Relaxed crystal structures

Ta4C3 (R-3m), relaxed in r2SCAN+rVV10:
{"group": "R-3m", "cell": {"a": 3.129, "c": 30.234}, "sites": [["Ta", "6c", 0, 0, 0.126], ["Ta", "6c", 0, 0, 0.2895], ["C", "3a", 0, 0, 0], ["C", "6c", 0, 0, 0.4196]]}

Ta2CS2 (R-3m), relaxed in r2SCAN:
{"group": "R-3m", "cell": {"a": 3.285, "c": 26.631}, "sites": [["Ta", "6c", 0, 0, 0.3776], ["S", "6c", 0, 0, 0.2288], ["C", "3a", 0, 0, 0]]}

Ta9C8S2 (R-3m), relaxed in r2SCAN+rVV10:
{"group": "R-3m", "cell": {"a": 3.163, "c": 80.61}, "sites": [["Ta", "3a", 0, 0, 0], ["Ta", "6c", 0, 0, 0.3653], ["Ta", "6c", 0, 0, 0.7299], ["Ta", "6c", 0, 0, 0.096], ["Ta", "6c", 0, 0, 0.4603], ["C", "6c", 0, 0, 0.6825], ["C", "6c", 0, 0, 0.0478], ["C", "6c", 0, 0, 0.413], ["C", "6c", 0, 0, 0.7778], ["S", "6c", 0, 0, 0.8141]]}

Ta9C8O2 (R-3m), relaxed in r2SCAN+rVV10:
{"group": "R-3m", "cell": {"a": 3.12, "c": 76.02}, "sites": [["Ta", "3a", 0, 0, 0], ["Ta", "6c", 0, 0, 0.3675], ["Ta", "6c", 0, 0, 0.7344], ["Ta", "6c", 0, 0, 0.1028], ["Ta", "6c", 0, 0, 0.4696], ["C", "6c", 0, 0, 0.6837], ["C", "6c", 0, 0, 0.0511], ["C", "6c", 0, 0, 0.4186], ["C", "6c", 0, 0, 0.7853], ["O", "6c", 0, 0, 0.8176]]}

Ta9C8O2 (R-3m), relaxed in r2SCAN+rVV10:
{"group": "R-3m", "cell": {"a": 3.141, "c": 75.149}, "sites": [["Ta", "3a", 0, 0, 0], ["Ta", "6c", 0, 0, 0.3677], ["Ta", "6c", 0, 0, 0.7351], ["Ta", "6c", 0, 0, 0.1032], ["Ta", "6c", 0, 0, 0.4697], ["C", "6c", 0, 0, 0.6838], ["C", "6c", 0, 0, 0.0515], ["C", "6c", 0, 0, 0.419], ["C", "6c", 0, 0, 0.7869], ["O", "6c", 0, 0, 0.1504]]}

Hf2Ta7C8O2 (R-3m), relaxed in r2SCAN+rVV10:
{"group": "R-3m", "cell": {"a": 3.174, "c": 75.532}, "sites": [["Ta", "3a", 0, 0, 0], ["Ta", "6c", 0, 0, 0.3671], ["Ta", "6c", 0, 0, 0.7347], ["Ta", "6c", 0, 0, 0.1012], ["Hf", "6c", 0, 0, 0.4701], ["C", "6c", 0, 0, 0.6836], ["C", "6c", 0, 0, 0.0508], ["C", "6c", 0, 0, 0.4179], ["C", "6c", 0, 0, 0.7852], ["O", "6c", 0, 0, 0.1497]]}

Ta5C4S (R-3m), relaxed in r2SCAN+rVV10:
{"group": "R-3m", "cell": {"a": 3.155, "c": 87.741}, "sites": [["Ta", "6c", 0, 0, 0.6805], ["Ta", "6c", 0, 0, 0.3757], ["Ta", "6c", 0, 0, 0.0716], ["Ta", "6c", 0, 0, 0.7681], ["Ta", "6c", 0, 0, 0.4634], ["C", "6c", 0, 0, 0.0275], ["C", "6c", 0, 0, 0.7237], ["C", "6c", 0, 0, 0.4198], ["C", "6c", 0, 0, 0.1154], ["S", "6c", 0, 0, 0.1489]]}

Ta5C4 (P-3m1), relaxed in r2SCAN+rVV10:
{"group": "P-3m1", "cell": {"a": 3.14, "c": 12.596}, "sites": [["Ta", "2d", "1/3", "2/3", 0.0965], ["Ta", "2d", "1/3", "2/3", 0.7052], ["Ta", "1b", 0, 0, 0.5], ["C", "2c", 0, 0, 0.1913], ["C", "2d", "1/3", "2/3", 0.3978]]}

Ta6C3S (R-3m), relaxed in r2SCAN+rVV10:
{"group": "R-3m", "cell": {"a": 3.127, "c": 100.531}, "sites": [["Ta", "6c", 0, 0, 0.6787], ["Ta", "6c", 0, 0, 0.3701], ["Ta", "6c", 0, 0, 0.7276], ["Ta", "6c", 0, 0, 0.419], ["Ta", "6c", 0, 0, 0.7766], ["Ta", "6c", 0, 0, 0.4682], ["C", "6c", 0, 0, 0.0244], ["C", "6c", 0, 0, 0.0733], ["C", "6c", 0, 0, 0.1217], ["S", "6c", 0, 0, 0.1514]]}

Ta2CS (P63/mmc), relaxed in r2SCAN+rVV10:
{"group": "P6_3/mmc", "cell": {"a": 3.295, "c": 11.512}, "sites": [["Ta", "4f", "1/3", "2/3", 0.0938], ["S", "2d", "1/3", "2/3", 0.75], ["C", "2a", 0, 0, 0]]}
